Relaxed structures: C2/c Cu6Sn5(001) on Fm-3m Cu(100)

2 cells of Cu6Sn5(001) on 12 of Cu(100), with [010] along [010]; the film is strained by −1.4% and −2.1% in the plane and +1.8% along its normal. The learned potential PET-MAD placed the film on the substrate, for up to three pairs of terminations. DFT then relaxed up to 6 Å on each side of the interface, with the rest of the substrate held and the rest of the film rigid, and the same atoms of each slab alone.

The interface (120 Cu and 30 Sn atoms), relaxed in r2SCAN+rVV10:
150
Lattice="-5.0479 5.0479 0 -7.5718 -7.5718 0 0 0 40.32" pbc="T T F"
Cu -7.572 -5.049 7.246
Cu -10.096 -2.525 7.246
Cu -7.572 -2.525 7.246
Cu -5.048 -2.525 7.246
Cu -10.096 -0.001 7.246
Cu -7.572 -0.001 7.246
Cu -5.048 -0.001 7.246
Cu -2.524 -0.001 7.246
Cu -7.572 2.523 7.246
Cu -5.048 2.523 7.246
Cu -2.524 2.523 7.246
Cu -5.048 5.047 7.246
Cu -6.311 -6.311 8.964
Cu -8.834 -3.787 8.964
Cu -6.311 -3.787 8.964
Cu -3.787 -3.787 8.964
Cu -8.834 -1.263 8.964
Cu -6.31 -1.263 8.964
Cu -3.787 -1.263 8.964
Cu -1.263 -1.263 8.964
Cu -6.31 1.261 8.964
Cu -3.787 1.261 8.964
Cu -1.263 1.261 8.964
Cu -3.787 3.784 8.964
Cu -7.571 -7.571 10.742
Cu -10.095 -5.047 10.742
Cu -7.571 -5.047 10.742
Cu -5.047 -5.047 10.742
Cu -10.095 -2.523 10.742
Cu -7.571 -2.523 10.742
Cu -5.047 -2.523 10.742
Cu -2.523 -2.523 10.742
Cu -7.571 0.001 10.742
Cu -5.047 0.001 10.742
Cu -2.523 0.001 10.742
Cu -5.047 2.525 10.742
Cu -6.31 -6.31 12.496
Cu -8.834 -3.786 12.496
Cu -6.31 -3.786 12.496
Cu -3.786 -3.786 12.496
Cu -8.834 -1.262 12.496
Cu -6.31 -1.262 12.496
Cu -3.786 -1.262 12.496
Cu -1.262 -1.262 12.496
Cu -6.31 1.262 12.496
Cu -3.786 1.262 12.496
Cu -1.262 1.262 12.496
Cu -3.786 3.786 12.496
Cu -10.097 -5.044 14.248
Cu -7.56 -5.045 14.257
Cu -12.607 -2.525 14.254
Cu -10.093 -2.521 14.271
Cu -7.57 -2.519 14.285
Cu -5.05 -2.526 14.262
Cu -10.088 0.001 14.27
Cu -7.587 0.005 14.269
Cu -5.063 0.001 14.25
Cu -2.524 0.003 14.258
Cu -7.577 2.517 14.263
Cu -5.051 2.525 14.252
Cu -8.812 -6.3 16.008
Cu -8.852 -3.806 16.023
Cu -6.275 -3.802 16.036
Cu -3.804 -1.259 16.006
Cu -6.318 -1.229 16.047
Cu -6.32 1.262 16.042
Cu -3.803 1.276 16.001
Cu -6.297 3.779 16.008
Cu -3.788 3.783 16.048
Cu -3.783 -3.777 16.081
Cu -11.343 -1.269 16.058
Cu -8.855 -1.24 16.071
Cu -7.578 -2.566 17.689
Cu -2.548 0.02 17.675
Cu -7.545 -5.057 17.811
Cu -2.508 -2.482 17.803
Cu -5.049 -2.438 17.811
Cu -0.029 -0.003 17.816
Cu -5.047 2.496 17.819
Cu -2.515 2.481 17.815
Cu -10.137 -2.583 17.88
Cu -10.084 -0.001 17.906
Cu -5.038 0.042 17.85
Cu -7.535 0.05 17.907
Cu -6.372 -3.566 19.547
Cu -3.784 -3.577 19.566
Cu -3.635 1.109 19.622
Cu -3.861 3.698 19.587
Cu -8.849 -4.181 19.742
Sn -8.585 -1.58 19.781
Cu -6.257 1.467 19.762
Sn -1.634 -0.961 19.876
Sn -6.726 -6.258 20.151
Sn -5.334 -1.037 20.343
Cu -1.638 1.464 21.146
Cu -7.697 0.208 21.329
Sn -5.199 -3.992 21.826
Sn -4.149 2.378 21.817
Cu -3.249 -0.233 21.997
Cu -9.642 -1.496 22.135
Sn -8.645 -3.945 22.627
Sn -7.288 2.376 22.647
Cu -4.749 -1.789 23.204
Cu -11.092 -3.097 23.284
Sn -1 0.382 23.432
Sn -7.351 -1.011 23.497
Cu -6.429 -3.416 24.128
Cu -5.175 2.916 24.208
Sn -10.441 -0.795 24.544
Sn -4.111 0.464 24.495
Cu -7.904 -5.15 25.125
Cu -6.642 1.16 25.125
Sn -10.373 -4.316 25.591
Sn -4.063 -3.054 25.591
Cu -12.194 -2.496 25.592
Cu -5.884 -1.234 25.592
Cu -8.279 -0.478 26.053
Cu -1.969 0.784 26.053
Sn -7.559 -3.019 26.665
Sn -6.297 3.291 26.665
Cu -10.028 -2.007 26.993
Cu -3.719 -0.745 26.993
Sn -7.467 -6.08 27.768
Sn -6.205 0.23 27.768
Cu -5.312 -2.312 28.063
Cu -4.05 3.997 28.063
Sn -9.5 0.181 28.332
Sn -3.19 1.443 28.332
Cu -6.887 -3.891 29.14
Cu -5.625 2.419 29.14
Sn -9.342 -2.882 29.428
Sn -3.032 -1.62 29.428
Cu -8.674 -5.38 30.039
Cu -7.412 0.93 30.039
Cu -4.759 -3.398 30.463
Sn -6.566 -1.518 30.512
Sn -0.257 -0.256 30.512
Cu -3.497 2.912 30.463
Cu -9.073 -0.71 30.901
Cu -2.764 0.552 30.901
Sn -6.592 -5.103 31.732
Sn -5.33 1.207 31.732
Cu -10.49 -2.499 31.852
Cu -4.18 -1.237 31.852
Cu -5.853 -2.815 32.697
Cu -4.591 3.495 32.697
Sn -9.61 -5.024 32.757
Sn -8.348 1.286 32.757
Sn -8.263 -1.976 33.177
Sn -1.953 -0.714 33.177

The strained slab of C2/c Cu6Sn5(001) alone (36 Cu and 30 Sn atoms), relaxed in r2SCAN+rVV10:
66
Lattice="-5.0479 5.0479 0 -7.5718 -7.5718 0 0 0 26.88" pbc="T T F"
Sn -9.931 -1.123 6.556
Sn -7.754 -4.738 6.759
Sn -1.526 -0.71 6.984
Sn -5.867 -0.842 7.153
Cu -3.844 0.573 7.273
Cu -6.325 1.747 7.48
Cu -3.632 -2.156 7.828
Cu -9.928 -3.453 7.87
Cu -7.756 -2.303 7.921
Cu -8.145 0.265 8.13
Cu -12.004 -2.008 8.165
Cu -1.793 1.579 8.362
Sn -5.51 -3.854 8.709
Sn -4.287 2.665 8.697
Cu -9.684 -1.376 9.3
Cu -3.118 -0.274 9.41
Sn -8.576 -3.954 10.03
Sn -7.294 2.277 9.952
Cu -4.786 -1.797 10.306
Cu -11.069 -3.051 10.395
Sn -7.312 -0.863 10.492
Sn -0.921 0.414 10.554
Cu -6.38 -3.37 11.333
Cu -5.125 2.917 11.33
Sn -10.417 -0.759 11.708
Sn -4.108 0.47 11.684
Cu -7.906 -5.133 12.289
Cu -6.644 1.177 12.289
Sn -10.375 -4.299 12.755
Sn -4.065 -3.037 12.755
Cu -12.196 -2.479 12.755
Cu -5.886 -1.217 12.755
Cu -8.281 -0.461 13.216
Cu -1.971 0.801 13.216
Sn -7.56 -3.002 13.828
Sn -6.299 3.308 13.828
Cu -10.03 -1.989 14.156
Cu -3.72 -0.727 14.156
Sn -7.469 -6.063 14.931
Sn -6.207 0.247 14.931
Cu -5.314 -2.295 15.226
Cu -4.052 4.015 15.226
Sn -9.502 0.198 15.496
Sn -3.192 1.46 15.496
Cu -6.889 -3.874 16.303
Cu -5.627 2.436 16.303
Sn -9.344 -2.865 16.591
Sn -3.034 -1.603 16.591
Cu -8.676 -5.363 17.202
Cu -7.414 0.947 17.202
Cu -4.761 -3.381 17.626
Cu -3.499 2.929 17.626
Sn -6.568 -1.501 17.675
Sn -0.258 -0.239 17.675
Cu -9.075 -0.693 18.064
Cu -2.765 0.569 18.064
Sn -6.594 -5.085 18.896
Sn -5.332 1.224 18.896
Cu -10.492 -2.481 19.015
Cu -4.182 -1.22 19.015
Sn -9.612 -5.007 19.921
Cu -5.855 -2.798 19.86
Sn -8.35 1.303 19.921
Cu -4.593 3.512 19.86
Sn -8.265 -1.959 20.34
Sn -1.955 -0.697 20.34

The interface (120 Cu and 30 Sn atoms), relaxed in r2SCAN+rVV10:
150
Lattice="-5.0479 5.0479 0 -7.5718 -7.5718 0 0 0 40.32" pbc="T T F"
Cu -7.572 -5.049 7.171
Cu -10.096 -2.525 7.171
Cu -7.572 -2.525 7.171
Cu -5.048 -2.525 7.171
Cu -10.096 -0.001 7.171
Cu -7.572 -0.001 7.171
Cu -5.048 -0.001 7.171
Cu -2.524 -0.001 7.171
Cu -7.572 2.523 7.171
Cu -5.048 2.523 7.171
Cu -2.524 2.523 7.171
Cu -5.048 5.047 7.171
Cu -6.311 -6.311 8.889
Cu -8.834 -3.787 8.889
Cu -6.311 -3.787 8.889
Cu -3.787 -3.787 8.889
Cu -8.834 -1.263 8.889
Cu -6.31 -1.263 8.889
Cu -3.787 -1.263 8.889
Cu -1.263 -1.263 8.889
Cu -6.31 1.261 8.889
Cu -3.787 1.261 8.889
Cu -1.263 1.261 8.889
Cu -3.787 3.784 8.889
Cu -7.571 -7.571 10.667
Cu -10.095 -5.047 10.667
Cu -7.571 -5.047 10.667
Cu -5.047 -5.047 10.667
Cu -10.095 -2.523 10.667
Cu -7.571 -2.523 10.667
Cu -5.047 -2.523 10.667
Cu -2.523 -2.523 10.667
Cu -7.571 0.001 10.667
Cu -5.047 0.001 10.667
Cu -2.523 0.001 10.667
Cu -5.047 2.525 10.667
Cu -6.31 -6.31 12.421
Cu -8.834 -3.786 12.421
Cu -6.31 -3.786 12.421
Cu -3.786 -3.786 12.421
Cu -8.834 -1.262 12.421
Cu -6.31 -1.262 12.421
Cu -3.786 -1.262 12.421
Cu -1.262 -1.262 12.421
Cu -6.31 1.262 12.421
Cu -3.786 1.262 12.421
Cu -1.262 1.262 12.421
Cu -3.786 3.786 12.421
Cu -7.564 -5.052 14.188
Cu -5.048 -5.04 14.2
Cu -10.106 -2.517 14.174
Cu -7.56 -2.521 14.192
Cu -5.034 -2.525 14.188
Cu -2.535 -2.52 14.188
Cu -7.564 0.007 14.213
Cu -5.038 -0.005 14.182
Cu -2.529 -0.012 14.186
Cu -0.01 0.001 14.189
Cu -5.057 2.526 14.172
Cu -2.529 2.522 14.176
Cu -8.837 -3.782 15.931
Cu -8.855 -1.271 15.931
Cu -3.79 1.249 15.946
Cu -1.278 1.249 15.937
Cu -6.295 1.3 15.948
Cu -3.808 3.783 15.929
Cu -6.32 -6.31 15.985
Cu -6.295 -3.787 15.981
Cu -3.797 -3.743 15.999
Cu -6.243 -1.281 15.954
Cu -3.761 -1.263 16.028
Cu -1.291 -1.272 15.979
Cu -7.534 -0.017 17.55
Cu -2.574 2.52 17.65
Cu -7.633 -5.025 17.702
Cu -10.113 -2.593 17.711
Cu -7.58 -2.497 17.699
Cu -0.036 -0.034 17.702
Cu -5.009 0.059 17.736
Cu -5.027 2.574 17.749
Cu -5 -2.5 17.847
Cu -10.094 -0.047 17.794
Cu -2.528 -0.015 17.814
Cu -7.508 2.571 17.912
Cu -6.409 -6.379 19.378
Cu -6.386 -1.043 19.425
Cu -8.919 -1.79 19.692
Sn -8.448 0.814 19.72
Cu -6.016 3.955 19.73
Sn -1.527 1.496 19.766
Sn -6.519 -3.726 19.851
Sn -5.091 1.432 20.104
Cu -8.739 -3.802 21.184
Cu -7.465 2.597 21.188
Sn -11.165 -2.79 21.369
Sn -4.852 -1.474 21.454
Cu -2.926 2.234 21.929
Cu -4.213 -3.984 22.184
Cu -5.283 2.993 22.346
Sn -8.418 -1.42 22.424
Sn -2.061 -0.192 22.436
Cu -6.592 -3.311 22.52
Cu -5.835 -5.689 22.999
Cu -4.527 0.667 22.991
Sn -8.344 -5.001 23.563
Sn -7.048 1.338 23.556
Cu -12.4 -2.409 23.848
Cu -6.111 -1.117 23.843
Sn -3.855 2.732 24.618
Sn -5.135 -3.575 24.675
Cu -7.662 -2.724 24.931
Cu -6.4 3.586 24.931
Sn -10.201 -1.832 25.228
Sn -3.891 -0.57 25.228
Cu -9.232 -4.317 25.998
Cu -7.97 1.993 25.998
Sn -8.221 -6.788 26.33
Sn -6.959 -0.478 26.33
Cu -9.499 0.24 26.939
Cu -3.189 1.502 26.939
Sn -6.92 -3.974 27.405
Cu -8.741 -2.154 27.406
Cu -2.431 -0.892 27.406
Sn -5.658 2.336 27.405
Cu -11.135 -1.398 27.867
Cu -4.826 -0.136 27.867
Sn -10.46 -3.93 28.466
Sn -4.15 -2.668 28.466
Cu -6.575 -1.664 28.819
Cu -5.314 4.645 28.819
Sn -9.062 -0.718 29.616
Sn -2.752 0.544 29.616
Cu -8.199 -3.208 29.84
Cu -6.937 3.102 29.84
Sn -7.333 -5.744 30.085
Sn -6.071 0.566 30.085
Cu -9.803 -4.78 30.867
Cu -8.541 1.529 30.867
Sn -5.996 -2.506 31.405
Sn -4.735 3.804 31.405
Cu -5.22 -5.001 31.857
Cu -3.958 1.309 31.857
Cu -7.657 -4.313 32.233
Cu -6.395 1.997 32.233
Sn -9.471 -2.507 32.341
Sn -3.161 -1.245 32.341
Cu -6.85 -6.614 32.601
Cu -5.588 -0.304 32.601
Sn -8.028 0.174 33.251
Sn -1.718 1.436 33.251

The strained slab of C2/c Cu6Sn5(001) alone (36 Cu and 30 Sn atoms), relaxed in r2SCAN+rVV10:
66
Lattice="-5.0479 5.0479 0 -7.5718 -7.5718 0 0 0 28" pbc="T T F"
Sn -4.193 -3.762 6.996
Sn -7.209 -2.494 7.222
Sn -9.043 -5.958 7.567
Sn -4.989 1.679 7.888
Cu -0.947 -0.892 7.991
Cu -9.365 -1.131 8.083
Cu -7.115 0.026 8.324
Cu -6.455 -4.862 8.351
Cu -7.532 2.453 8.809
Cu -8.781 -3.721 8.896
Sn -11.285 -2.654 8.88
Sn -4.893 -1.454 9.042
Cu -4.214 -4.129 9.749
Cu -2.989 2.327 9.735
Cu -6.54 -3.274 10.228
Sn -2.17 -0.177 10.22
Cu -5.337 3.063 10.255
Sn -8.394 -1.507 10.46
Cu -5.852 -5.702 10.694
Cu -4.588 0.668 10.684
Sn -7.096 1.334 11.249
Sn -8.36 -4.989 11.252
Cu -12.401 -2.401 11.605
Cu -6.049 -1.124 11.642
Sn -5.096 -3.607 12.372
Sn -3.844 2.734 12.397
Cu -7.657 -2.724 12.694
Cu -6.396 3.586 12.694
Sn -10.197 -1.832 12.991
Sn -3.887 -0.57 12.991
Cu -9.227 -4.317 13.762
Cu -7.965 1.993 13.762
Sn -8.217 -6.788 14.093
Sn -6.955 -0.478 14.093
Cu -9.495 0.239 14.703
Cu -3.185 1.501 14.703
Sn -6.915 -3.974 15.168
Cu -8.736 -2.154 15.169
Cu -2.426 -0.892 15.169
Sn -5.653 2.336 15.168
Cu -11.131 -1.398 15.63
Cu -4.821 -0.136 15.63
Sn -10.456 -3.93 16.229
Sn -4.146 -2.668 16.229
Cu -6.571 -1.665 16.582
Cu -5.309 4.645 16.582
Sn -9.058 -0.718 17.379
Sn -2.748 0.544 17.379
Cu -8.194 -3.208 17.603
Cu -6.932 3.102 17.603
Sn -7.328 -5.744 17.849
Sn -6.066 0.566 17.849
Cu -9.798 -4.78 18.63
Cu -8.537 1.529 18.63
Sn -5.992 -2.506 19.169
Sn -4.73 3.803 19.169
Cu -5.215 -5.001 19.62
Cu -3.953 1.309 19.62
Cu -7.652 -4.313 19.996
Cu -6.39 1.997 19.996
Sn -9.466 -2.507 20.105
Sn -3.156 -1.245 20.105
Cu -6.845 -6.614 20.364
Cu -5.583 -0.304 20.364
Sn -8.023 0.173 21.014
Sn -1.713 1.435 21.014

The interface (120 Cu and 30 Sn atoms), relaxed in r2SCAN+rVV10:
150
Lattice="-5.0479 5.0479 0 -7.5718 -7.5718 0 0 0 40.32" pbc="T T F"
Cu -7.572 -5.049 7.267
Cu -10.096 -2.525 7.267
Cu -7.572 -2.525 7.267
Cu -5.048 -2.525 7.267
Cu -10.096 -0.001 7.267
Cu -7.572 -0.001 7.267
Cu -5.048 -0.001 7.267
Cu -2.524 -0.001 7.267
Cu -7.572 2.523 7.267
Cu -5.048 2.523 7.267
Cu -2.524 2.523 7.267
Cu -5.048 5.047 7.267
Cu -6.311 -6.311 8.985
Cu -8.834 -3.787 8.985
Cu -6.311 -3.787 8.985
Cu -3.787 -3.787 8.985
Cu -8.834 -1.263 8.985
Cu -6.31 -1.263 8.985
Cu -3.787 -1.263 8.985
Cu -1.263 -1.263 8.985
Cu -6.31 1.261 8.985
Cu -3.787 1.261 8.985
Cu -1.263 1.261 8.985
Cu -3.787 3.784 8.985
Cu -7.571 -7.571 10.763
Cu -10.095 -5.047 10.763
Cu -7.571 -5.047 10.763
Cu -5.047 -5.047 10.763
Cu -10.095 -2.523 10.763
Cu -7.571 -2.523 10.763
Cu -5.047 -2.523 10.763
Cu -2.523 -2.523 10.763
Cu -7.571 0.001 10.763
Cu -5.047 0.001 10.763
Cu -2.523 0.001 10.763
Cu -5.047 2.525 10.763
Cu -6.31 -6.31 12.517
Cu -8.834 -3.786 12.517
Cu -6.31 -3.786 12.517
Cu -3.786 -3.786 12.517
Cu -8.834 -1.262 12.517
Cu -6.31 -1.262 12.517
Cu -3.786 -1.262 12.517
Cu -1.262 -1.262 12.517
Cu -6.31 1.262 12.517
Cu -3.786 1.262 12.517
Cu -1.262 1.262 12.517
Cu -3.786 3.786 12.517
Cu -7.574 -2.511 14.246
Cu -7.582 -5.054 14.274
Cu -10.107 -2.52 14.268
Cu -5.028 -2.51 14.273
Cu -10.08 0 14.273
Cu -7.547 0.008 14.294
Cu -5.042 0.005 14.318
Cu -2.522 -0.01 14.28
Cu -7.536 2.517 14.283
Cu -5.053 2.519 14.309
Cu -2.542 2.521 14.287
Cu -5.06 5.03 14.288
Cu -6.322 -3.757 15.985
Cu -8.847 -3.728 16.005
Cu -11.348 -1.28 16.01
Cu -1.288 1.236 16.041
Cu -8.798 1.26 16.033
Cu -8.799 -1.27 16.065
Cu -6.326 -1.287 16.056
Cu -3.707 -1.303 16.05
Cu -3.788 1.259 16.089
Cu -3.804 3.792 16.079
Cu -6.294 1.299 16.157
Cu -6.299 3.774 16.152
Cu -7.629 -4.969 17.632
Cu -5.101 -5.067 17.723
Cu -4.963 -0.176 17.708
Cu -7.541 -7.54 17.833
Cu -10.082 -4.973 17.752
Cu -5.041 -2.633 17.758
Cu -7.611 0 17.833
Cu -9.983 -2.491 17.86
Cu -7.495 -2.516 18.027
Cu -2.549 -2.449 18.033
Cu -2.484 0.042 17.954
Cu -5.003 2.592 18.036
Sn -6.688 -5.926 19.73
Cu -11.193 -3.418 19.708
Sn -5.937 0.758 19.733
Cu -4.843 -1.646 19.9
Sn -9.002 0.778 19.946
Sn -2.741 1.707 20.092
Cu -6.446 -3.422 20.552
Sn -8.847 -2.439 20.617
Sn -2.479 -1.176 20.876
Cu -5.159 2.829 20.963
Cu -8.132 -4.941 21.732
Cu -6.951 1.402 22
Cu -10.477 -4.162 22.122
Cu -4.267 -2.884 22.157
Sn -6.15 -1.147 22.241
Sn -12.402 -2.442 22.252
Cu -8.634 -0.363 22.469
Cu -2.224 0.963 22.642
Sn -6.014 -4.614 23.228
Sn -4.707 1.654 23.32
Cu -3.785 -0.796 23.548
Cu -10.095 -2.038 23.564
Sn -9.095 -4.492 24.305
Sn -7.907 1.811 24.387
Cu -5.369 -2.379 24.651
Cu -4.073 3.925 24.666
Sn -7.915 -1.482 24.927
Sn -1.605 -0.22 24.927
Cu -6.946 -3.967 25.698
Cu -5.684 2.343 25.698
Sn -10.983 -1.39 26.03
Sn -4.673 -0.128 26.03
Cu -8.475 -5.72 26.639
Cu -7.213 0.589 26.639
Sn -4.633 -3.624 27.105
Cu -6.454 -1.804 27.106
Sn -3.371 2.685 27.105
Cu -5.192 4.505 27.106
Cu -8.849 -1.048 27.567
Cu -2.539 0.214 27.567
Sn -8.129 -3.589 28.179
Sn -6.867 2.721 28.179
Cu -10.594 -2.571 28.496
Cu -4.284 -1.309 28.496
Sn -8.034 -6.686 29.312
Sn -6.772 -0.376 29.312
Cu -5.902 -2.86 29.56
Cu -4.64 3.45 29.56
Sn -10.065 -0.351 29.828
Sn -3.755 0.911 29.828
Cu -7.458 -4.479 30.598
Cu -6.196 1.831 30.598
Sn -9.906 -3.495 30.937
Sn -3.597 -2.233 30.937
Cu -7.972 0.337 31.587
Cu -1.662 1.599 31.587
Cu -5.338 -3.943 31.991
Cu -4.077 2.367 31.991
Sn -7.273 -2.18 32.076
Sn -0.963 -0.918 32.076
Cu -9.699 -1.251 32.341
Cu -3.389 0.011 32.341
Sn -7.094 -5.569 33.14
Cu -11.261 -2.975 33.065
Cu -4.951 -1.713 33.065
Sn -5.832 0.741 33.14

The strained slab of C2/c Cu6Sn5(001) alone (36 Cu and 30 Sn atoms), relaxed in r2SCAN+rVV10:
66
Lattice="-5.0479 5.0479 0 -7.5718 -7.5718 0 0 0 26.88" pbc="T T F"
Sn -6.953 -5.745 6.611
Sn -5.696 0.566 6.612
Sn -8.931 0.645 7.037
Sn -2.622 1.905 7.037
Cu -11.143 -3.114 7.098
Cu -4.835 -1.849 7.099
Cu -6.396 -3.541 7.926
Cu -5.135 2.769 7.925
Sn -8.815 -2.393 7.988
Sn -2.506 -1.131 7.988
Cu -8.185 -4.961 8.89
Cu -6.924 1.35 8.893
Cu -10.547 -4.211 9.33
Cu -4.238 -2.949 9.33
Sn -12.441 -2.422 9.301
Sn -6.131 -1.159 9.303
Cu -8.572 -0.316 9.734
Cu -2.262 0.946 9.735
Sn -6.011 -4.673 10.356
Sn -4.749 1.637 10.355
Cu -10.074 -2.084 10.655
Cu -3.764 -0.822 10.655
Sn -9.082 -4.515 11.443
Sn -7.821 1.796 11.444
Cu -5.33 -2.411 11.758
Cu -4.068 3.899 11.757
Sn -7.884 -1.496 12.038
Sn -1.574 -0.234 12.038
Cu -6.914 -3.981 12.809
Cu -5.652 2.329 12.809
Sn -10.952 -1.404 13.14
Sn -4.642 -0.142 13.14
Cu -8.444 -5.734 13.749
Cu -7.181 0.576 13.749
Sn -4.602 -3.638 14.215
Cu -6.423 -1.818 14.216
Sn -3.34 2.671 14.215
Cu -5.161 4.491 14.216
Cu -8.818 -1.062 14.677
Cu -2.508 0.2 14.677
Sn -8.098 -3.603 15.289
Sn -6.836 2.707 15.289
Cu -10.563 -2.585 15.606
Cu -4.253 -1.323 15.606
Sn -8.003 -6.7 16.423
Sn -6.741 -0.39 16.423
Cu -5.871 -2.874 16.67
Cu -4.609 3.436 16.67
Sn -10.034 -0.365 16.938
Sn -3.724 0.897 16.938
Cu -7.426 -4.493 17.708
Cu -6.165 1.817 17.708
Sn -9.875 -3.509 18.047
Sn -3.565 -2.247 18.047
Cu -7.941 0.323 18.698
Cu -1.631 1.585 18.698
Cu -5.307 -3.957 19.101
Cu -4.045 2.353 19.101
Sn -7.242 -2.194 19.187
Sn -0.932 -0.932 19.187
Cu -9.668 -1.265 19.451
Cu -3.358 -0.003 19.451
Cu -11.23 -2.989 20.175
Cu -4.92 -1.727 20.175
Sn -7.062 -5.583 20.25
Sn -5.8 0.727 20.25
